Relaxed surfaces of SrHgAu5 (I-4m2)

Miller indices refer to the conventional cell with roughly a = 7.3 Å, c = 5.5 Å. A slab's termination, or an adsorbate's site, needn't be the most stable one. Unless it was free, the lattice is the bulk crystal's, which may come from another functional.

A (110) slab (10 Au, 2 Hg and 2 Sr atoms), relaxed in r2SCAN with the first 7 atoms held:
14
Lattice="5.512 0 0 2.756 5.1481 0 0 0 23.7148" pbc="T T F"
Au 0 0 9.681
Hg 1.378 2.574 10.274
Au 4.134 2.574 10.274
Au 2.756 0 10.867
Sr 0 0 12.848
Au 2.756 1.981 12.848
Au 5.512 3.167 12.848
Sr 2.756 0 7.682
Au 5.513 2.026 7.658
Au 2.755 3.122 7.658
Au 2.756 0 15.091
Au 1.378 2.574 15.203
Hg 4.134 2.574 15.681
Au 0 0 15.846

A (110) slab (10 Au, 2 Hg and 2 Sr atoms), relaxed in r2SCAN with the first 7 atoms held:
14
Lattice="5.512 0 0 2.756 5.1481 0 0 0 23.7148" pbc="T T F"
Sr 2.756 0 6.432
Au 5.513 2.026 6.408
Au 2.755 3.122 6.408
Au 0 0 8.431
Hg 1.378 2.574 9.024
Au 4.134 2.574 9.024
Au 2.756 0 9.617
Sr 0 0 11.618
Au 2.833 1.885 11.64
Au 5.435 3.263 11.64
Au 2.756 0 13.895
Au 1.378 2.574 13.921
Hg 4.134 2.574 14.463
Au 0 0 14.624

A (110) slab (10 Au, 2 Hg and 2 Sr atoms), relaxed in r2SCAN with the first 7 atoms held:
14
Lattice="5.512 0 0 2.756 5.1481 0 0 0 23.7148" pbc="T T F"
Au 0 0 6.619
Hg 4.134 2.574 6.784
Au 1.378 2.574 7.262
Au 2.756 0 7.374
Sr 0 0 9.617
Au 2.756 1.981 9.617
Au 5.512 3.167 9.617
Au 2.756 0 11.702
Au 4.134 2.574 12.002
Hg 1.378 2.574 12.279
Au 0 0 12.899
Au 5.477 2.049 14.847
Au 2.791 3.099 14.847
Sr 2.756 0 14.874

A (110) slab with CO2H added as an adsorbate (30 Au, 1 C, 1 H, 6 Hg, 2 O and 6 Sr atoms), relaxed in r2SCAN with the first 21 atoms held:
46
Lattice="8.2679 5.1481 0 -8.2679 5.1481 0 0 0 23.7148" pbc="T T F"
Au 0 0 6.619
Au -2.756 5.148 6.619
Au 2.756 5.148 6.619
Hg -1.378 2.574 6.784
Hg 4.134 2.574 6.784
Hg 1.378 7.722 6.784
Au -4.134 2.574 7.262
Au 1.378 2.574 7.262
Au -1.378 7.722 7.262
Au -5.512 5.148 7.374
Au 0 5.148 7.374
Au 5.512 5.148 7.374
Sr 0 0 9.617
Au -2.756 1.981 9.617
Au 2.756 1.981 9.617
Au 0 3.167 9.617
Sr -2.756 5.148 9.617
Sr 2.756 5.148 9.617
Au 0 7.129 9.617
Au -2.756 8.315 9.617
Au 2.756 8.315 9.617
Au 0.191 5.229 11.693
Au 5.581 5.162 11.737
Au -5.563 5.132 11.772
Au 1.305 7.842 11.934
Au -1.466 2.938 11.989
Au -4.175 7.655 11.993
Hg 1.296 2.49 12.242
Hg 4.057 7.591 12.245
Hg -1.426 7.74 12.321
Au 2.902 4.948 12.91
Au -2.888 5.284 12.891
Au -0.044 10.245 12.971
Au -2.472 3.062 14.519
Au 2.261 7.054 14.573
Sr -0.038 5.072 14.829
Au 0.191 1.911 14.914
Au 2.812 2.981 14.937
Sr 5.434 5.126 15.006
Au -2.798 7.201 14.985
Au -0.181 8.259 15.039
Sr -5.449 4.985 15.067
C -3.403 2.923 16.354
O -4.098 3.779 16.89
O 5.012 6.875 17.026
H 4.458 6.919 17.827

A (110) slab (30 Au, 6 Hg and 6 Sr atoms), relaxed in r2SCAN with the first 21 atoms held:
42
Lattice="8.2679 5.1481 0 -8.2679 5.1481 0 0 0 23.7148" pbc="T T F"
Au 0 0 6.619
Au -2.756 5.148 6.619
Au 2.756 5.148 6.619
Hg -1.378 2.574 6.784
Hg 4.134 2.574 6.784
Hg 1.378 7.722 6.784
Au -4.134 2.574 7.262
Au 1.378 2.574 7.262
Au -1.378 7.722 7.262
Au -5.512 5.148 7.374
Au 0 5.148 7.374
Au 5.512 5.148 7.374
Sr 0 0 9.617
Au -2.756 1.981 9.617
Au 2.756 1.981 9.617
Au 0 3.167 9.617
Sr -2.756 5.148 9.617
Sr 2.756 5.148 9.617
Au 0 7.129 9.617
Au -2.756 8.315 9.617
Au 2.756 8.315 9.617
Au -5.539 5.119 11.721
Au 0.044 5.178 11.725
Au 5.542 5.173 11.718
Au -1.444 2.751 11.951
Au -4.159 7.695 11.991
Au 1.364 7.722 11.966
Hg 1.319 2.503 12.279
Hg -1.396 7.752 12.283
Hg 4.101 7.662 12.369
Au 2.792 5.035 12.886
Au -2.813 5.21 12.885
Au -0.024 10.278 12.941
Au -2.494 3.137 14.769
Au 2.442 7.084 14.777
Au 2.771 3.003 14.883
Sr -5.486 5.032 14.882
Sr -0.023 5.108 14.876
Sr 5.441 5.185 14.893
Au -2.821 7.221 14.893
Au 0.078 1.951 14.96
Au -0.128 8.27 14.955

A (110) slab with CO2H added as an adsorbate (30 Au, 1 C, 1 H, 6 Hg, 2 O and 6 Sr atoms), relaxed in r2SCAN with the first 21 atoms held:
46
Lattice="8.2679 5.1481 0 -8.2679 5.1481 0 0 0 23.7148" pbc="T T F"
Au 0 0 6.619
Au -2.756 5.148 6.619
Au 2.756 5.148 6.619
Hg -1.378 2.574 6.784
Hg 4.134 2.574 6.784
Hg 1.378 7.722 6.784
Au -4.134 2.574 7.262
Au 1.378 2.574 7.262
Au -1.378 7.722 7.262
Au -5.512 5.148 7.374
Au 0 5.148 7.374
Au 5.512 5.148 7.374
Sr 0 0 9.617
Au -2.756 1.981 9.617
Au 2.756 1.981 9.617
Au 0 3.167 9.617
Sr -2.756 5.148 9.617
Sr 2.756 5.148 9.617
Au 0 7.129 9.617
Au -2.756 8.315 9.617
Au 2.756 8.315 9.617
Au -0.028 5.114 11.717
Au -5.505 5.188 11.796
Au -1.287 2.294 11.872
Au 5.452 5.069 11.867
Au -4.117 7.68 11.929
Au 1.404 7.795 11.986
Hg -1.369 7.644 12.244
Hg -4.053 2.642 12.263
Hg 1.427 2.663 12.41
Au -2.761 5.157 12.941
Au 2.708 5.302 12.87
Au 0.051 10.204 12.906
Au -0.479 2.113 14.54
Au 3.271 3.234 14.64
Au 2.754 7.354 14.839
Au 0.084 8.083 14.766
Sr 0.132 5.061 14.913
Au -2.555 7.141 14.949
Au -2.946 3.22 14.979
Sr -5.71 5.348 15.194
Sr 5.657 5.166 15.367
O -7.166 5.425 17.054
O 7.146 5.217 17.211
C 0.028 0.169 17.694
H 0.106 0.166 18.797

A (112) slab (20 Au, 4 Hg and 4 Sr atoms), relaxed in r2SCAN:
28
Lattice="5.8393 0 0 0 10.2961 0 0 0 24.5594" pbc="T T F"
Au 5.309 0 8.05
Hg 4.271 2.709 8.241
Sr 1.24 5.161 8.674
Au 1.355 8.33 8.738
Au 1.225 1.961 8.772
Au 4.377 7.818 8.812
Au 3.021 0.044 9.691
Au 4.142 5.176 9.871
Au 2.956 2.672 10.879
Au 5.747 3.176 11.08
Sr 0.009 10.231 11.126
Au 5.835 7.027 11.208
Hg 2.888 7.572 11.164
Au 1.748 5.041 11.988
Au 2.79 10.189 12.571
Au 4.543 1.878 13.352
Hg 1.65 2.424 13.396
Sr 4.53 5.083 13.433
Au 4.631 8.325 13.479
Au 1.583 7.821 13.68
Au 0.396 0.028 14.689
Au 1.518 5.192 14.869
Au 0.161 2.67 15.747
Au 3.184 3.182 15.821
Au 3.313 7.109 15.787
Sr 3.298 0.013 15.885
Hg 0.268 7.857 16.318
Au 5.068 5.148 16.51

A (112) slab with CO2H added as an adsorbate (40 Au, 1 C, 1 H, 8 Hg, 2 O and 8 Sr atoms), relaxed in r2SCAN with the first 28 atoms held:
60
Lattice="-11.6787 0 0 -5.8393 -10.2961 0 0 0 24.5594" pbc="T T F"
Au -6.369 0 6.8
Au -0.53 0 6.8
Hg -13.247 -7.587 6.991
Hg -7.408 -7.587 6.991
Sr -10.438 -5.135 7.424
Sr -4.599 -5.135 7.424
Au -16.293 -8.335 7.522
Au -10.453 -8.335 7.522
Au -10.324 -1.966 7.488
Au -4.485 -1.966 7.488
Au -7.301 -2.478 7.562
Au -1.462 -2.478 7.562
Au -14.497 -10.252 8.441
Au -8.658 -10.252 8.441
Au -13.376 -5.12 8.621
Au -7.536 -5.12 8.621
Au -14.562 -7.624 9.629
Au -8.723 -7.624 9.629
Au -11.771 -7.12 9.83
Au -5.931 -7.12 9.83
Hg -8.79 -2.724 9.914
Hg -2.951 -2.724 9.914
Sr -11.67 -0.065 9.876
Sr -5.83 -0.065 9.876
Au -11.683 -3.27 9.958
Au -5.844 -3.27 9.958
Au -9.93 -5.255 10.738
Au -4.091 -5.255 10.738
Au -3.13 -0.137 11.311
Au -8.906 -0.019 11.312
Au -7.221 -8.431 11.928
Au -13.001 -8.365 12.138
Hg -10.046 -7.806 12.157
Sr -7.13 -5.247 12.21
Au -1.269 -1.988 12.211
Hg -15.825 -7.752 12.342
Sr -12.842 -5.2 12.286
Au -7.193 -2.018 12.263
Au -10.147 -2.484 12.351
Au -4.364 -2.484 12.391
Au -17.125 -10.226 13.267
Au -5.587 -0.008 13.473
Au -4.192 -5.157 13.622
Au -6.288 -7.832 14.416
Au -11.552 -7.686 14.487
Au -8.596 -3.466 14.457
Au -2.534 -3.144 14.491
Sr -8.509 -10.189 14.558
Au -8.802 -6.794 14.655
Sr -14.337 -10.238 14.769
Au -10.807 -5.001 14.912
Hg -5.807 -2.518 14.934
Hg -11.521 -2.286 14.938
Au -13.371 -5.72 15.281
Au -6.554 -5.201 15.28
Au -4.126 -6.804 15.756
O -14.878 -9.314 16.937
C -15.318 -8.188 17.179
O -15.451 -7.886 18.48
H -4.117 -6.987 18.534

A (112) slab with CO2H added as an adsorbate (40 Au, 1 C, 1 H, 8 Hg, 2 O and 8 Sr atoms), relaxed in r2SCAN with the first 28 atoms held:
60
Lattice="-11.6787 0 0 -5.8393 -10.2961 0 0 0 24.5594" pbc="T T F"
Au -6.369 0 6.8
Au -0.53 0 6.8
Hg -13.247 -7.587 6.991
Hg -7.408 -7.587 6.991
Sr -10.438 -5.135 7.424
Sr -4.599 -5.135 7.424
Au -16.293 -8.335 7.522
Au -10.453 -8.335 7.522
Au -10.324 -1.966 7.488
Au -4.485 -1.966 7.488
Au -7.301 -2.478 7.562
Au -1.462 -2.478 7.562
Au -14.497 -10.252 8.441
Au -8.658 -10.252 8.441
Au -13.376 -5.12 8.621
Au -7.536 -5.12 8.621
Au -14.562 -7.624 9.629
Au -8.723 -7.624 9.629
Au -11.771 -7.12 9.83
Au -5.931 -7.12 9.83
Hg -8.79 -2.724 9.914
Hg -2.951 -2.724 9.914
Sr -11.67 -0.065 9.876
Sr -5.83 -0.065 9.876
Au -11.683 -3.27 9.958
Au -5.844 -3.27 9.958
Au -9.93 -5.255 10.738
Au -4.091 -5.255 10.738
Au -8.871 -10.229 11.258
Au -8.843 -0.192 11.303
Au -12.972 -8.45 12.014
Au -7.094 -8.334 12.206
Hg -15.805 -7.854 12.161
Sr -12.998 -5.234 12.233
Sr -7.148 -5.147 12.165
Au -1.317 -1.968 12.196
Hg -10.018 -7.792 12.303
Au -6.929 -1.942 12.256
Au -10.237 -2.632 12.373
Au -4.137 -2.2 12.542
Au -11.177 -0.042 13.002
Au -11.255 -10.153 13.518
Au -4.316 -4.783 13.569
Au -10.163 -5.2 13.654
Au -5.566 -7.23 14.445
Au -11.866 -7.664 14.489
Au -8.275 -6.979 14.526
Au -8.479 -3.058 14.477
Au -2.354 -3.116 14.58
Au -14.544 -6.894 14.703
Sr -8.173 -10.21 14.773
Sr -14.335 -10.118 14.809
Hg -11.245 -2.72 15.148
Hg -5.697 -2.187 15.113
Au -6.612 -4.83 15.285
Au -12.481 -5.217 15.383
O -16 -10.083 16.485
O -6.556 -10.102 16.487
C -17.118 -9.906 17.023
H -5.442 -9.554 18.069

A (112) slab (40 Au, 8 Hg and 8 Sr atoms), relaxed in r2SCAN with the first 28 atoms held:
56
Lattice="-11.6787 0 0 -5.8393 -10.2961 0 0 0 24.5594" pbc="T T F"
Au -6.369 0 6.8
Au -0.53 0 6.8
Hg -13.247 -7.587 6.991
Hg -7.408 -7.587 6.991
Sr -10.438 -5.135 7.424
Sr -4.599 -5.135 7.424
Au -16.293 -8.335 7.522
Au -10.453 -8.335 7.522
Au -10.324 -1.966 7.488
Au -4.485 -1.966 7.488
Au -7.301 -2.478 7.562
Au -1.462 -2.478 7.562
Au -14.497 -10.252 8.441
Au -8.658 -10.252 8.441
Au -13.376 -5.12 8.621
Au -7.536 -5.12 8.621
Au -14.562 -7.624 9.629
Au -8.723 -7.624 9.629
Au -11.771 -7.12 9.83
Au -5.931 -7.12 9.83
Hg -8.79 -2.724 9.914
Hg -2.951 -2.724 9.914
Sr -11.67 -0.065 9.876
Sr -5.83 -0.065 9.876
Au -11.683 -3.27 9.958
Au -5.844 -3.27 9.958
Au -9.93 -5.255 10.738
Au -4.091 -5.255 10.738
Au -8.879 -10.271 11.276
Au -8.916 -0.156 11.338
Au -13.003 -8.436 11.996
Au -7.088 -8.357 12.13
Hg -15.854 -7.841 12.162
Sr -12.986 -5.224 12.215
Sr -7.146 -5.167 12.167
Au -7.004 -1.954 12.233
Au -1.268 -1.952 12.206
Hg -10.041 -7.788 12.282
Au -10.165 -2.569 12.409
Au -4.204 -2.291 12.455
Au -17.099 -10.288 13.353
Au -11.297 -10.198 13.461
Au -4.298 -4.964 13.532
Au -10.16 -5.171 13.69
Au -11.872 -7.661 14.473
Au -8.286 -7.049 14.498
Au -8.369 -3.171 14.485
Sr -14.242 -10.211 14.647
Sr -8.349 -10.245 14.61
Au -5.576 -7.601 14.575
Au -2.502 -3.115 14.58
Au -14.562 -7.02 14.809
Hg -11.366 -2.44 15.087
Hg -5.577 -2.349 15.09
Au -12.514 -5.147 15.284
Au -6.504 -5.042 15.261

A (112) slab with CO2H added as an adsorbate (40 Au, 1 C, 1 H, 8 Hg, 2 O and 8 Sr atoms), relaxed in r2SCAN with the first 28 atoms held:
60
Lattice="-11.6787 0 0 -5.8393 -10.2961 0 0 0 24.5594" pbc="T T F"
Au -6.369 0 6.8
Au -0.53 0 6.8
Hg -13.247 -7.587 6.991
Hg -7.408 -7.587 6.991
Sr -10.438 -5.135 7.424
Sr -4.599 -5.135 7.424
Au -16.293 -8.335 7.522
Au -10.453 -8.335 7.522
Au -10.324 -1.966 7.488
Au -4.485 -1.966 7.488
Au -7.301 -2.478 7.562
Au -1.462 -2.478 7.562
Au -14.497 -10.252 8.441
Au -8.658 -10.252 8.441
Au -13.376 -5.12 8.621
Au -7.536 -5.12 8.621
Au -14.562 -7.624 9.629
Au -8.723 -7.624 9.629
Au -11.771 -7.12 9.83
Au -5.931 -7.12 9.83
Hg -8.79 -2.724 9.914
Hg -2.951 -2.724 9.914
Sr -11.67 -0.065 9.876
Sr -5.83 -0.065 9.876
Au -11.683 -3.27 9.958
Au -5.844 -3.27 9.958
Au -9.93 -5.255 10.738
Au -4.091 -5.255 10.738
Au -8.836 -0.157 11.274
Au -3.056 -0.026 11.294
Au -13.014 -8.398 12.017
Sr -7.124 -5.159 12.15
Au -7.027 -8.42 12.213
Au -6.967 -1.955 12.243
Au -1.332 -2.026 12.209
Hg -15.895 -7.801 12.299
Hg -9.881 -7.807 12.264
Sr -12.969 -5.244 12.255
Au -10.243 -2.769 12.361
Au -4.191 -2.446 12.533
Au -11.123 -0.157 12.968
Au -11.201 -10.174 13.341
Au -10.067 -5.257 13.701
Au -4.347 -5.03 13.657
Au -11.686 -7.639 14.413
Au -8.061 -6.997 14.475
Au -8.487 -3.005 14.503
Au -2.404 -3.227 14.572
Sr -8.285 -10.285 14.661
Sr -14.213 -10.078 14.661
Au -14.299 -6.917 14.786
Au -5.312 -7.249 15.049
Hg -5.69 -2.102 15.118
Hg -11.259 -2.552 15.154
Au -6.59 -4.769 15.271
Au -12.315 -5.148 15.385
C -5.559 -9.021 16.091
O -6.613 -9.602 16.343
O -16.095 -9.686 16.515
H -10.568 -0.221 16.93

A (112) slab (40 Au, 8 Hg and 8 Sr atoms), relaxed in r2SCAN with the first 28 atoms held:
56
Lattice="-11.6787 0 0 -5.8393 -10.2961 0 0 0 24.5594" pbc="T T F"
Au -6.369 0 6.8
Au -0.53 0 6.8
Hg -13.247 -7.587 6.991
Hg -7.408 -7.587 6.991
Sr -10.438 -5.135 7.424
Sr -4.599 -5.135 7.424
Au -16.293 -8.335 7.522
Au -10.453 -8.335 7.522
Au -10.324 -1.966 7.488
Au -4.485 -1.966 7.488
Au -7.301 -2.478 7.562
Au -1.462 -2.478 7.562
Au -14.497 -10.252 8.441
Au -8.658 -10.252 8.441
Au -13.376 -5.12 8.621
Au -7.536 -5.12 8.621
Au -14.562 -7.624 9.629
Au -8.723 -7.624 9.629
Au -11.771 -7.12 9.83
Au -5.931 -7.12 9.83
Hg -8.79 -2.724 9.914
Hg -2.951 -2.724 9.914
Sr -11.67 -0.065 9.876
Sr -5.83 -0.065 9.876
Au -11.683 -3.27 9.958
Au -5.844 -3.27 9.958
Au -9.93 -5.255 10.738
Au -4.091 -5.255 10.738
Au -3.063 -0.085 11.239
Au -8.966 -0.085 11.484
Au -7.169 -8.425 12.038
Au -12.993 -8.4 12.073
Hg -10.064 -7.841 12.148
Hg -15.922 -7.74 12.221
Sr -7.129 -5.242 12.202
Au -7.106 -2.017 12.188
Au -1.292 -1.973 12.236
Sr -12.819 -5.227 12.332
Au -10.206 -2.635 12.308
Au -4.261 -2.27 12.561
Au -17.068 -10.282 13.398
Au -4.167 -5.071 13.494
Au -5.88 -0.046 13.748
Au -8.666 -3.534 14.401
Sr -8.594 -10.206 14.507
Au -11.513 -7.749 14.545
Au -6.188 -7.894 14.57
Au -8.788 -6.889 14.586
Au -2.429 -3.228 14.568
Sr -14.48 -9.091 14.917
Au -10.85 -5.082 14.902
Hg -5.978 -2.608 14.898
Hg -11.437 -2.337 14.934
Au -6.68 -5.247 15.317
Au -13.382 -5.882 15.422
Au -4.25 -6.465 15.883
